Relaxed structures: I41/amd YSi2(001) on Fd-3m LaNi2(100)

8 cells of YSi2(001) on 5 of LaNi2(100), with [110] along [01-3]; the film is strained by +2.9% and +2.9% in the plane and −4.5% along its normal. The learned potential PET-MAD placed the film on the substrate, for up to three pairs of terminations. DFT then relaxed up to 6 Å on each side of the interface, with the rest of the substrate held and the rest of the film rigid, and the same atoms of each slab alone.

The interface (35 La, 70 Ni, 64 Si and 32 Y atoms), relaxed in r2SCAN+rVV10:
201
Lattice="5.1454 10.2909 0 -10.2909 5.1454 0 0 0 40.32" pbc="T T F"
La -7.72 5.134 7.245
La -2.575 5.134 7.245
La -7.72 10.28 7.245
La -2.575 10.28 7.245
La 2.571 10.28 7.245
Ni 0 1.243 8.333
Ni -5.145 3.894 8.34
Ni 0 3.894 8.34
Ni -5.145 6.389 8.333
Ni 0 6.389 8.333
Ni -5.145 9.039 8.34
Ni 0 9.039 8.34
Ni -5.145 11.534 8.333
Ni 0 11.534 8.333
Ni -5.145 14.184 8.34
La -2.572 2.563 9.107
La -7.718 7.708 9.107
La -2.572 7.708 9.107
La 2.573 7.708 9.107
La -2.572 12.854 9.107
Ni -8.953 5.142 9.998
Ni -6.486 5.142 10
Ni -3.808 5.142 9.998
Ni -1.34 5.142 10
Ni 1.338 5.142 9.998
Ni -6.485 10.288 10
Ni -3.808 10.287 9.998
Ni -1.34 10.288 10
Ni 1.338 10.287 9.998
Ni 3.805 10.288 10
La -5.143 2.573 10.941
La 0.002 2.573 10.941
La -5.143 7.718 10.941
La 0.002 7.718 10.941
La -5.143 12.864 10.941
Ni -2.572 1.291 11.827
Ni -2.572 3.853 11.825
Ni -7.717 6.437 11.827
Ni -2.572 6.437 11.827
Ni 2.574 6.437 11.827
Ni -7.717 8.998 11.825
Ni -2.572 8.998 11.825
Ni 2.574 8.998 11.825
Ni -2.572 11.582 11.827
Ni -2.572 14.144 11.825
La 0 0 12.728
La -5.145 5.145 12.728
La 0 5.145 12.728
La -5.145 10.291 12.728
La 0 10.291 12.728
Ni -3.859 2.573 13.638
Ni -1.286 2.573 13.638
Ni 1.286 2.573 13.638
Ni -6.432 7.718 13.638
Ni -3.859 7.718 13.638
Ni -1.286 7.718 13.638
Ni 1.286 7.718 13.638
Ni 3.859 7.718 13.638
Ni -3.859 12.864 13.638
Ni -1.286 12.864 13.638
La 2.587 5.177 14.548
La -2.642 10.283 14.54
La -2.582 5.025 14.621
La -7.733 5.257 14.59
La 2.608 10.312 14.57
Ni 0.041 9.09 15.301
Ni 0.013 3.751 15.415
Ni -5.211 3.853 15.434
Ni -5.06 6.443 15.428
Ni 0.035 6.396 15.38
Ni -5.056 8.899 15.432
Ni -5.172 11.566 15.425
Ni -0.114 11.692 15.355
Ni 0.009 1.31 15.469
Ni -5.17 14.102 15.459
La -2.759 12.903 16.392
La -2.106 7.748 16.464
La 2.413 7.769 16.624
La -7.522 7.863 16.611
La -2.772 2.362 16.729
Ni -1.222 4.941 17.145
Ni -3.795 5.028 17.143
Ni 1.264 5.117 17.053
Ni -6.473 5.251 17.116
Ni -6.29 10.168 17.138
Ni -1.413 10.48 17.103
Ni 0.928 10.458 17.087
Ni -9.012 5.189 17.272
Ni -3.852 10.068 17.257
Ni 4.022 10.205 17.252
La 0.064 2.593 18.377
La -4.81 7.276 18.453
La -5.009 12.234 18.542
La -5.666 3.144 18.574
Ni -2.333 6.2 18.82
Ni 2.047 9.477 18.817
Ni -2.283 8.692 18.899
Ni 2.624 5.735 18.972
Si -0.227 9.751 18.981
Ni -2.688 3.86 19.319
Ni -2.474 10.947 19.311
Ni -7.651 6.627 19.355
La 0.173 6.583 19.361
Ni -6.272 9.097 19.527
Si 4.033 10.212 19.528
Ni 1.234 11.669 19.559
Ni -4.021 14.757 19.605
Si 2.776 7.79 19.944
Si -4.247 9.796 20.348
Si -2.001 2.086 20.54
Si -8.278 8.646 20.452
Si -7.127 4.794 20.616
Si -3.291 5.637 20.675
Si -0.709 11.25 20.764
Si -5.633 13.719 21.227
Y -1.944 8.398 21.688
Y -3.13 12.454 21.732
Y -9.628 6.046 21.833
Y -5.778 7.212 21.838
Y 1.833 9.796 21.82
Y -6.841 11.008 21.846
Y -4.553 3.327 21.924
Y -0.719 4.464 21.924
Si 0.726 7.14 22.603
Si -1.986 1.978 22.928
Si -3.18 5.923 22.94
Si -8.273 8.528 22.872
Si -4.16 9.884 22.906
Si -7.203 4.64 22.968
Si -1.071 10.871 23.113
Si 2.78 7.897 23.895
Si -4.2 14.159 23.893
Si 0.04 2.701 24.004
Si -5.183 5.282 24
Si -1.172 6.603 23.969
Si -6.248 9.146 23.971
Si 1.098 11.648 23.983
Y 1.334 5.279 25.116
Y -2.567 3.972 25.168
Y -7.721 6.575 25.179
Y -3.819 7.834 25.168
Y 0.049 9.073 25.164
Y 3.842 10.438 25.186
Y -5.119 11.673 25.206
Y -1.319 13.016 25.202
Si 0.005 2.696 26.263
Si -5.14 5.268 26.263
Si -1.281 6.555 26.263
Si 2.578 7.841 26.263
Si -6.427 9.127 26.263
Si -2.567 10.414 26.263
Si 1.292 11.7 26.263
Si -3.854 14.273 26.263
Si -4.485 3.344 27.412
Si -0.626 4.631 27.412
Si -9.631 5.917 27.412
Si -5.771 7.203 27.412
Si -1.912 8.49 27.412
Si 1.947 9.776 27.412
Si -7.058 11.062 27.412
Si -3.199 12.349 27.412
Y -1.916 2.055 28.528
Y -7.062 4.628 28.528
Y -3.203 5.914 28.528
Y 0.656 7.2 28.528
Y -8.348 8.487 28.528
Y -4.489 9.773 28.528
Y -0.63 11.059 28.528
Y -5.775 13.632 28.528
Si -4.489 3.339 29.696
Si -0.63 4.625 29.696
Si -9.634 5.912 29.696
Si -5.775 7.198 29.696
Si -1.916 8.484 29.696
Si 1.943 9.771 29.696
Si -7.062 11.057 29.696
Si -3.202 12.343 29.696
Si -2.557 3.988 30.88
Si 1.302 5.274 30.88
Si -7.702 6.561 30.88
Si -3.843 7.847 30.88
Si 0.016 9.133 30.88
Si 3.875 10.42 30.88
Si -5.13 11.706 30.88
Si -1.271 12.992 30.88
Y 0.016 2.695 32.085
Y -5.13 5.268 32.085
Y -1.271 6.554 32.085
Y 2.588 7.841 32.085
Y -6.416 9.127 32.085
Y -2.557 10.413 32.085
Y 1.302 11.7 32.085
Y -3.844 14.272 32.085
Si -2.56 3.978 33.155
Si 1.299 5.264 33.155
Si -7.705 6.551 33.155
Si -3.846 7.837 33.155
Si 0.013 9.123 33.155
Si 3.872 10.41 33.155
Si -5.133 11.696 33.155
Si -1.274 12.982 33.155

The strained slab of I41/amd YSi2(001) alone (64 Si and 32 Y atoms), relaxed in r2SCAN+rVV10:
96
Lattice="5.1454 10.2909 0 -10.2909 5.1454 0 0 0 25.92" pbc="T T F"
Si -1.931 2.045 6.685
Si -7.076 4.618 6.685
Si -3.217 5.904 6.685
Si 0.642 7.19 6.685
Si -8.363 8.477 6.685
Si -4.503 9.763 6.685
Si -0.644 11.049 6.685
Si -5.79 13.622 6.685
Y -4.504 3.332 7.789
Y -0.644 4.618 7.789
Y -9.649 5.904 7.789
Y -5.79 7.191 7.789
Y -1.931 8.477 7.789
Y 1.928 9.763 7.789
Y -7.076 11.05 7.789
Y -3.217 12.336 7.788
Si -1.931 2.046 8.944
Si -7.077 4.619 8.944
Si -3.217 5.905 8.944
Si 0.642 7.191 8.944
Si -8.363 8.478 8.944
Si -4.504 9.764 8.944
Si -0.645 11.05 8.944
Si -5.79 13.623 8.944
Si -0.001 2.688 10.106
Si -5.146 5.261 10.106
Si -1.287 6.547 10.106
Si 2.572 7.833 10.106
Si -6.433 9.12 10.106
Si -2.574 10.406 10.106
Si 1.285 11.692 10.106
Si -3.86 14.265 10.106
Y -2.575 3.974 11.289
Y 1.285 5.261 11.289
Y -7.72 6.547 11.289
Y -3.861 7.833 11.289
Y -0.002 9.12 11.289
Y 3.857 10.406 11.289
Y -5.147 11.693 11.289
Y -1.288 12.979 11.289
Si -0.007 2.687 12.386
Si -5.152 5.26 12.386
Si -1.293 6.546 12.386
Si 2.566 7.832 12.386
Si -6.439 9.118 12.386
Si -2.58 10.405 12.386
Si 1.279 11.691 12.386
Si -3.866 14.264 12.386
Si -4.497 3.335 13.534
Si -0.638 4.622 13.534
Si -9.643 5.908 13.534
Si -5.784 7.194 13.534
Si -1.925 8.481 13.534
Si 1.934 9.767 13.534
Si -7.07 11.053 13.534
Si -3.211 12.34 13.534
Y -1.929 2.046 14.65
Y -7.074 4.619 14.65
Y -3.215 5.905 14.65
Y 0.644 7.191 14.65
Y -8.36 8.478 14.65
Y -4.501 9.764 14.65
Y -0.642 11.05 14.65
Y -5.788 13.623 14.65
Si -4.501 3.33 15.818
Si -0.642 4.616 15.818
Si -9.647 5.903 15.818
Si -5.787 7.189 15.818
Si -1.928 8.476 15.818
Si 1.931 9.762 15.818
Si -7.074 11.048 15.818
Si -3.215 12.335 15.818
Si -2.569 3.979 17.002
Si 1.29 5.266 17.002
Si -7.715 6.552 17.002
Si -3.856 7.838 17.002
Si 0.003 9.125 17.002
Si 3.863 10.411 17.002
Si -5.142 11.697 17.002
Si -1.283 12.984 17.002
Y 0.003 2.686 18.207
Y -5.142 5.259 18.207
Y -1.283 6.545 18.207
Y 2.576 7.832 18.207
Y -6.429 9.118 18.207
Y -2.57 10.404 18.207
Y 1.29 11.691 18.207
Y -3.856 14.263 18.207
Si -2.572 3.969 19.277
Si 1.287 5.255 19.277
Si -7.718 6.542 19.277
Si -3.859 7.828 19.277
Si 0 9.114 19.277
Si 3.859 10.401 19.277
Si -5.145 11.687 19.277
Si -1.286 12.974 19.277

The interface (35 La, 70 Ni, 64 Si and 32 Y atoms), relaxed in r2SCAN+rVV10:
201
Lattice="5.1454 10.2909 0 -10.2909 5.1454 0 0 0 40.32" pbc="T T F"
La -2.591 2.595 6.728
La -7.737 7.74 6.728
La -2.591 7.74 6.728
La 2.554 7.74 6.728
La -2.591 12.886 6.728
Ni -7.758 5.153 7.199
Ni -2.612 5.153 7.199
Ni 2.533 5.153 7.199
Ni -2.612 10.299 7.199
Ni 2.533 10.299 7.199
La -0.001 0.013 9.032
La -5.147 5.158 9.032
La -0.001 5.158 9.032
La -5.147 10.303 9.032
La -0.001 10.303 9.032
Ni -2.571 1.357 9.115
Ni -2.569 3.792 9.117
Ni -7.716 6.503 9.115
Ni -2.571 6.503 9.115
Ni 2.575 6.503 9.115
Ni -7.714 8.937 9.117
Ni -2.569 8.937 9.117
Ni 2.577 8.937 9.117
Ni -2.571 11.648 9.115
Ni -2.569 14.083 9.117
Ni -3.941 2.573 10.703
Ni -1.202 2.573 10.702
Ni 1.204 2.573 10.703
Ni -6.347 7.718 10.702
Ni -3.941 7.719 10.703
Ni -1.202 7.718 10.702
Ni 1.204 7.719 10.703
Ni -6.347 12.864 10.702
Ni -3.941 12.864 10.703
Ni -1.202 12.864 10.702
La -7.722 5.143 11.487
La -2.576 5.143 11.487
La 2.569 5.143 11.487
La -2.576 10.289 11.487
La 2.569 10.289 11.487
Ni -0.001 1.255 12.417
Ni -5.146 3.892 12.42
Ni 0 3.892 12.42
Ni -5.147 6.4 12.417
Ni -0.001 6.4 12.417
Ni -5.146 9.038 12.42
Ni 0 9.038 12.42
Ni -5.147 11.546 12.417
Ni -0.001 11.546 12.417
Ni -5.146 14.183 12.42
La -2.573 2.573 13.312
La -7.718 7.718 13.312
La -2.573 7.718 13.312
La 2.573 7.718 13.312
La -2.573 12.864 13.312
Ni -8.922 5.133 14.147
Ni -6.366 5.064 14.211
Ni -3.848 5.093 14.187
Ni -1.208 5.136 14.226
Ni 1.267 5.159 14.224
Ni -1.395 10.301 14.168
Ni 1.321 10.318 14.19
Ni 3.819 10.336 14.192
Ni -6.434 10.357 14.214
Ni -3.947 10.364 14.228
La -5.118 7.711 15.043
La -0.021 2.287 15.234
La -0.025 8.123 15.241
La -5.11 13.36 15.339
La -0.023 12.407 15.361
Ni -2.507 3.896 15.944
Ni -2.489 6.372 15.895
Ni -2.684 9.029 15.946
Ni -7.717 6.214 15.955
Ni 2.589 6.527 15.99
Ni -7.697 8.914 15.958
Ni -2.472 14.045 16
Ni -2.6 1.328 16.141
Ni 2.562 9.237 16.087
Ni -2.663 11.442 16.052
La -5.038 4.923 16.884
La 0.32 5.216 16.941
La -5.427 10.439 16.972
Ni -6.272 7.321 17.521
Ni -9.127 7.407 17.558
Ni -3.857 7.514 17.58
Ni -1.32 7.701 17.582
Ni 1.18 7.962 17.592
Ni 3.958 7.948 17.659
Ni -1.316 2.866 17.766
Ni -3.821 12.717 17.829
Ni -3.769 2.727 17.878
Ni -1.459 12.619 17.873
La 4.119 10.765 18.565
La -7.935 4.837 18.748
La 0.44 10.641 18.706
La -2.303 5.308 18.845
La -2.959 9.585 18.893
La -7.515 8.478 19.187
La 2.497 7.398 19.625
Ni 0.123 3.402 19.72
Ni -5.526 3.485 19.697
Ni -4.932 6.346 19.717
Ni -0.395 7.525 19.791
Ni -4.607 12.436 20.062
Si -5.641 10.428 20.194
Si -2.255 12.502 20.156
Si 0.119 5.497 20.746
Si -9.227 6.759 20.944
Si -4.046 4.457 21
Si -5.028 8.217 21.011
Si -1.002 9.282 21.097
Si 2.469 10.526 21.101
Si -6.18 11.943 21.996
Y -1.396 2.989 22.12
Y -6.436 5.736 22.222
Y -2.555 6.917 22.215
Y 0.062 12.038 22.23
Y -5.129 14.597 22.229
Y -7.766 9.456 22.328
Y -3.616 10.714 22.318
Y 1.285 8.077 22.501
Si -2.514 13.37 22.92
Si -0.017 5.524 23.212
Si -3.883 4.373 23.324
Si -9.028 6.841 23.291
Si -5.177 8.408 23.407
Si -1.204 9.489 23.412
Si 2.636 10.577 23.411
Si -5.907 10.657 24.201
Si -3.197 2.353 24.402
Si 0.568 3.613 24.422
Si -8.308 4.873 24.396
Si -4.533 6.361 24.418
Si -0.679 7.44 24.445
Si 3.391 8.442 24.395
Si -1.861 11.549 24.413
Y -0.625 1.065 25.612
Y -5.776 3.702 25.564
Y -1.957 4.944 25.573
Y 1.891 6.19 25.642
Y -7.088 7.552 25.62
Y -3.184 8.855 25.618
Y 0.666 10.084 25.647
Y -4.389 12.7 25.617
Si -3.206 2.381 26.714
Si 0.653 3.668 26.714
Si -8.352 4.954 26.714
Si -4.493 6.24 26.714
Si -0.634 7.527 26.714
Si 3.226 8.813 26.714
Si -5.779 10.099 26.714
Si -1.92 11.386 26.714
Si -1.279 3.037 27.862
Si -6.425 5.61 27.862
Si -2.566 6.896 27.862
Si 1.293 8.183 27.862
Si -7.711 9.469 27.862
Si -3.852 10.755 27.862
Si 0.007 12.042 27.862
Si -5.139 14.614 27.862
Y -3.852 4.319 28.978
Y 0.007 5.605 28.978
Y -8.998 6.891 28.978
Y -5.139 8.178 28.978
Y -1.28 9.464 28.978
Y 2.58 10.751 28.978
Y -6.425 12.037 28.978
Y -2.566 13.323 28.978
Si -1.281 3.031 30.146
Si -6.427 5.604 30.146
Si -2.568 6.89 30.146
Si 1.291 8.177 30.146
Si -7.713 9.463 30.146
Si -3.854 10.749 30.146
Si 0.005 12.036 30.146
Si -5.141 14.608 30.146
Si -0.635 1.107 31.33
Si -5.78 3.68 31.33
Si -1.921 4.966 31.33
Si 1.938 6.252 31.33
Si -7.067 7.539 31.33
Si -3.208 8.825 31.33
Si 0.651 10.111 31.33
Si -4.494 12.684 31.33
Y -3.213 2.389 32.535
Y 0.646 3.675 32.535
Y -8.358 4.962 32.535
Y -4.499 6.248 32.535
Y -0.64 7.535 32.535
Y 3.219 8.821 32.535
Y -5.785 10.107 32.535
Y -1.926 11.394 32.535
Si -0.641 1.098 33.605
Si -5.787 3.671 33.605
Si -1.927 4.957 33.605
Si 1.932 6.244 33.605
Si -7.073 7.53 33.605
Si -3.214 8.817 33.605
Si 0.645 10.103 33.605
Si -4.5 12.676 33.605

The interface (35 La, 70 Ni, 64 Si and 32 Y atoms), relaxed in r2SCAN+rVV10:
201
Lattice="5.1454 10.2909 0 -10.2909 5.1454 0 0 0 40.32" pbc="T T F"
Ni 0.004 1.285 7.084
La -2.573 2.581 7.126
Ni -5.143 3.862 7.087
Ni 0.002 3.862 7.087
Ni -5.142 6.431 7.084
Ni 0.004 6.431 7.084
La -7.719 7.727 7.126
La -2.573 7.727 7.126
La 2.572 7.727 7.126
Ni -5.143 9.008 7.087
Ni 0.002 9.008 7.087
Ni -5.142 11.576 7.084
Ni 0.004 11.576 7.084
La -2.573 12.872 7.126
Ni -5.143 14.153 7.087
Ni -8.923 5.147 8.61
Ni -6.511 5.145 8.612
Ni -3.777 5.147 8.61
Ni -1.365 5.145 8.612
Ni 1.368 5.147 8.61
Ni -6.511 10.29 8.612
Ni -3.777 10.292 8.61
Ni -1.365 10.29 8.612
Ni 1.368 10.292 8.61
Ni 3.78 10.29 8.612
La 0.001 2.571 9.416
La -5.145 7.716 9.416
La 0.001 7.716 9.416
La -5.145 12.862 9.416
La 0.001 12.862 9.416
Ni -2.571 1.32 10.338
Ni -2.572 3.825 10.335
Ni -7.716 6.466 10.338
Ni -2.571 6.466 10.338
Ni 2.575 6.466 10.338
Ni -7.718 8.971 10.335
Ni -2.572 8.971 10.335
Ni 2.573 8.971 10.335
Ni -2.571 11.611 10.338
Ni -2.572 14.116 10.335
La -5.144 5.143 11.226
La 0.002 5.143 11.226
La -5.144 10.289 11.226
La 0.002 10.289 11.226
La -5.144 15.434 11.226
Ni -3.859 2.573 12.148
Ni -1.286 2.573 12.148
Ni 1.286 2.573 12.148
Ni -6.432 7.718 12.148
Ni -3.859 7.718 12.148
Ni -1.286 7.718 12.148
Ni 1.286 7.718 12.148
Ni 3.859 7.718 12.148
Ni -3.859 12.864 12.148
Ni -1.286 12.864 12.148
La -7.718 5.145 13.058
La -2.573 5.145 13.058
La 2.573 5.145 13.058
La -2.573 10.291 13.058
La 2.573 10.291 13.058
Ni -0.03 1.319 13.939
Ni -5.157 6.439 13.938
Ni -5.159 8.96 13.93
Ni -5.12 11.586 13.897
Ni -5.132 14.132 13.907
Ni -5.096 3.838 13.963
Ni -0.05 3.869 13.969
Ni -0.05 6.459 13.976
Ni -0.025 8.972 13.972
Ni 0.025 11.573 13.972
La -7.895 7.71 14.847
La 2.453 7.696 14.793
La -2.56 7.698 14.885
La -2.345 12.864 14.858
La -2.59 2.617 14.957
Ni -6.349 5.114 15.715
Ni -9.07 5.161 15.692
Ni 1.174 5.21 15.737
Ni -3.928 10.249 15.706
Ni -6.394 10.285 15.66
Ni 1.274 10.271 15.701
Ni 3.961 10.349 15.691
Ni -3.951 5.114 15.797
Ni -1.309 5.205 15.79
Ni -1.228 10.175 15.783
La -5.094 12.828 16.551
La -5.262 7.662 16.782
La -0.125 2.906 17.111
La -0.004 7.774 17.156
La 0.103 12.482 17.177
Ni -7.685 3.918 17.334
Ni 2.656 9.013 17.251
Ni -7.749 6.299 17.359
Ni 2.576 6.388 17.366
Ni -7.695 9.162 17.367
Ni -2.611 11.409 17.402
Ni -2.645 6.408 17.513
Ni -2.722 8.996 17.475
Ni 2.671 11.409 17.535
Ni -2.71 4.049 17.713
La -5.04 15.171 18.745
La -5.14 10.449 18.832
La -5.469 5.109 18.982
Si -7.695 7.71 19.095
Si -2.636 12.879 19.15
Si 3.177 7.718 19.15
Si 1.931 9.92 19.182
Si -3.397 7.712 19.371
Si -2.097 5.502 19.546
La 1.052 5.475 19.599
La -1.2 10.082 19.667
Y -2.682 2.364 20.086
Si 0.354 2.4 20.143
Si -0.57 12.852 20.538
Si -3.937 9.346 21.306
Si -8.075 8.261 21.471
Y 2.238 9.197 21.935
Y -5.519 7.01 21.965
Y -1.703 7.669 21.988
Y -2.98 12.058 22.007
Y -9.209 5.524 22.145
Y -6.711 10.73 22.094
Y -0.521 4.247 22.212
Si -6.425 4.169 22.255
Si -0.315 10.592 22.719
Si -1.654 1.611 22.802
Si 0.936 6.684 22.847
Si -5.431 13.251 22.901
Si -3.136 5.447 23.008
Si -0.888 12.632 24.013
Si -2.498 3.45 24.1
Si 1.651 4.641 24.058
Si -7.436 6.333 24.127
Si -3.653 7.563 24.094
Si 0.223 8.663 24.08
Si 4.123 10.001 24.105
Si -4.792 11.165 24.094
Y 1.537 11.225 25.229
Y 0.242 2.268 25.288
Y -4.926 4.872 25.271
Y -1.05 6.117 25.299
Y 2.864 7.413 25.266
Y -2.26 9.99 25.285
Y -3.569 13.872 25.29
Y -6.146 8.719 25.356
Si -2.3 3.555 26.397
Si 1.559 4.842 26.397
Si -7.445 6.128 26.397
Si -3.586 7.414 26.397
Si 0.273 8.701 26.397
Si 4.132 9.987 26.397
Si -4.873 11.273 26.397
Si -1.014 12.56 26.397
Si -4.232 2.925 27.546
Si -0.373 4.211 27.546
Si -9.378 5.497 27.546
Si -5.519 6.784 27.546
Si -1.659 8.07 27.546
Si 2.2 9.357 27.546
Si -6.805 10.643 27.546
Si -2.946 11.929 27.546
Y -1.66 1.634 28.662
Y -6.805 4.206 28.662
Y -2.946 5.493 28.662
Y 0.913 6.779 28.662
Y -8.091 8.065 28.662
Y -4.232 9.352 28.662
Y -0.373 10.638 28.662
Y -5.519 13.211 28.662
Si -4.234 2.919 29.83
Si -0.375 4.205 29.83
Si -9.38 5.491 29.83
Si -5.521 6.778 29.83
Si -1.661 8.064 29.83
Si 2.198 9.35 29.83
Si -6.807 10.637 29.83
Si -2.948 11.923 29.83
Si 0.271 2.281 31.014
Si -4.874 4.854 31.014
Si -1.015 6.14 31.014
Si 2.844 7.426 31.014
Si -6.16 8.713 31.014
Si -2.301 9.999 31.014
Si 1.558 11.285 31.014
Si -3.588 13.858 31.014
Y -2.306 3.563 32.219
Y 1.553 4.849 32.219
Y -7.452 6.136 32.219
Y -3.593 7.422 32.219
Y 0.266 8.709 32.219
Y 4.125 9.995 32.219
Y -4.879 11.281 32.219
Y -1.02 12.568 32.219
Si 0.265 2.272 33.289
Si -4.88 4.845 33.289
Si -1.021 6.131 33.289
Si 2.838 7.418 33.289
Si -6.167 8.704 33.289
Si -2.307 9.991 33.289
Si 1.552 11.277 33.289
Si -3.594 13.85 33.289
